Relaxed surfaces of Sr2Au3Hg (Cm)

Miller indices refer to the conventional cell with roughly a = 11.3 Å, b = 4.9 Å, c = 7.7 Å, beta = 131.6°. A slab's termination, or an adsorbate's site, needn't be the most stable one. Unless it was free, the lattice is the bulk crystal's, which may come from another functional.

A (001) slab (9 Au, 3 Hg and 6 Sr atoms), relaxed in r2SCAN+rVV10 with the first 8 atoms held:
18
Lattice="4.7825 0 0 -2.3913 5.5609 0 0 0 30.9897" pbc="T T F"
Au 0 1.718 12.049
Hg 2.391 4.754 13.32
Sr 2.391 1.472 14.355
Au 0 3.741 14.375
Au 0 2.165 16.659
Sr 2.391 4.463 16.678
Au 2.391 1.149 17.669
Hg 0 4.184 18.941
Hg 2.391 0.055 7.759
Sr 0 2.137 8.773
Au 2.391 4.477 8.866
Au 2.391 2.736 11.028
Sr 0 5.072 11.11
Sr 0 0.908 19.879
Au 2.391 3.213 20.039
Au 2.391 1.419 22.119
Sr 0 3.732 22.454
Au 0 0.295 22.911

A (001) slab (9 Au, 3 Hg and 6 Sr atoms), relaxed in r2SCAN+rVV10 with the first 6 atoms held:
18
Lattice="4.7825 0 0 -2.3913 5.5609 0 0 0 29.9782" pbc="T T F"
Au 0 2.165 13.32
Sr 2.391 4.463 13.34
Au 2.391 1.149 14.331
Hg 0 4.184 15.603
Sr 0 0.903 16.638
Au 2.391 3.171 16.658
Sr 0 4.87 7.699
Au 2.391 2.734 7.906
Au 0 1.562 8.556
Hg 2.391 4.75 9.998
Sr 2.391 1.498 10.98
Au 0 3.793 11.099
Au 2.391 1.528 18.87
Sr 0 3.853 19.018
Au 0 0.617 19.951
Hg 2.391 3.929 21.627
Au 0 2.662 22.016
Sr 2.391 0.622 22.181

A (20-1) slab (9 Au, 3 Hg and 6 Sr atoms), relaxed in r2SCAN+rVV10 with the first 6 atoms held:
18
Lattice="4.7825 0 0 -2.3913 5.6493 0 0 0 29.6748" pbc="T T F"
Sr 2.391 2.606 13.233
Au 0 4.925 13.244
Au 0 0.384 14.154
Au 0 2.815 15.491
Sr 2.391 0.596 16.442
Hg 2.391 3.966 16.393
Sr 0 2.155 7.707
Au 2.391 4.317 7.935
Au 0 5.53 8.543
Au 2.391 2.228 9.969
Sr 0 0.007 10.894
Hg 0 3.357 10.913
Sr 0 3.178 18.757
Au 2.391 5.461 18.777
Au 2.391 0.926 19.682
Au 2.391 3.358 21.013
Sr 0 1.027 21.872
Hg 0 4.491 22.057

A (11-2) slab (15 Au, 5 Hg and 10 Sr atoms), relaxed in r2SCAN+rVV10 with the first 8 atoms held:
30
Lattice="6.0533 0 0 2.3108 8.8339 0 0 0 27.947" pbc="T T F"
Au 1.568 1.015 11.861
Au 3.436 4.527 13.291
Au 5.742 0.273 13.783
Sr 5.045 7.467 13.851
Hg 3.423 1.852 14.129
Sr 6.461 3.51 14.103
Au 1.989 6.459 14.656
Au 1.547 1.137 16.086
Au 5.019 2.571 8.014
Sr 6.383 5.435 8.262
Hg 7.239 8.654 8.345
Au 3.483 7.095 8.417
Sr 1.868 1.454 8.49
Au 3.346 4.435 9.095
Au 5.372 7.957 10.41
Au 1.493 3.65 10.97
Sr 4.604 2.039 11.082
Sr 2.288 6.895 11.317
Hg 5.297 5.284 11.351
Au 6.197 5.679 16.582
Sr 3.115 4.088 16.678
Sr 4.598 0.075 16.831
Hg 3.925 7.315 16.958
Au 6.149 3.042 17.485
Au 2.105 6.51 18.89
Au 4.138 2.283 19.246
Sr 1.195 0.748 19.498
Sr 5.151 5.475 19.628
Hg 1.95 3.902 19.932
Au 6.426 8.416 19.874

A (31-2) slab (15 Au, 5 Hg and 10 Sr atoms), relaxed in r2SCAN+rVV10 with the first 8 atoms held:
30
Lattice="6.1345 0 0 -2.2802 8.7856 0 0 0 27.9728" pbc="T T F"
Au -0.681 5.8 11.952
Hg 1.134 2.397 13.247
Au 3.501 6.603 13.774
Sr 0.523 8.221 13.899
Sr 4.238 3.387 14.112
Au 1.262 5.024 14.216
Au 5.869 0.436 14.726
Hg -0.73 5.819 16.02
Hg 2.832 4.227 7.691
Sr 4.133 1.298 8.345
Sr -0.402 5.443 8.54
Au -1.214 8.604 8.467
Au 2.778 6.862 8.74
Au 1.116 2.508 9.105
Hg 0.737 7.76 10.489
Au -0.825 3.203 10.939
Sr 2.373 4.772 11.138
Au 3.125 1.603 11.45
Sr 3.824 8.778 11.377
Au 3.907 1.245 16.515
Sr 0.923 2.8 16.651
Sr 2.395 6.863 16.869
Au -0.552 8.409 17.071
Au 4.008 3.852 17.481
Hg -0.07 0.331 19.088
Au 1.979 4.673 19.206
Sr -1.022 6.058 19.544
Sr 3.027 1.57 19.637
Au -0.192 3.032 19.558
Au 1.858 7.322 19.927
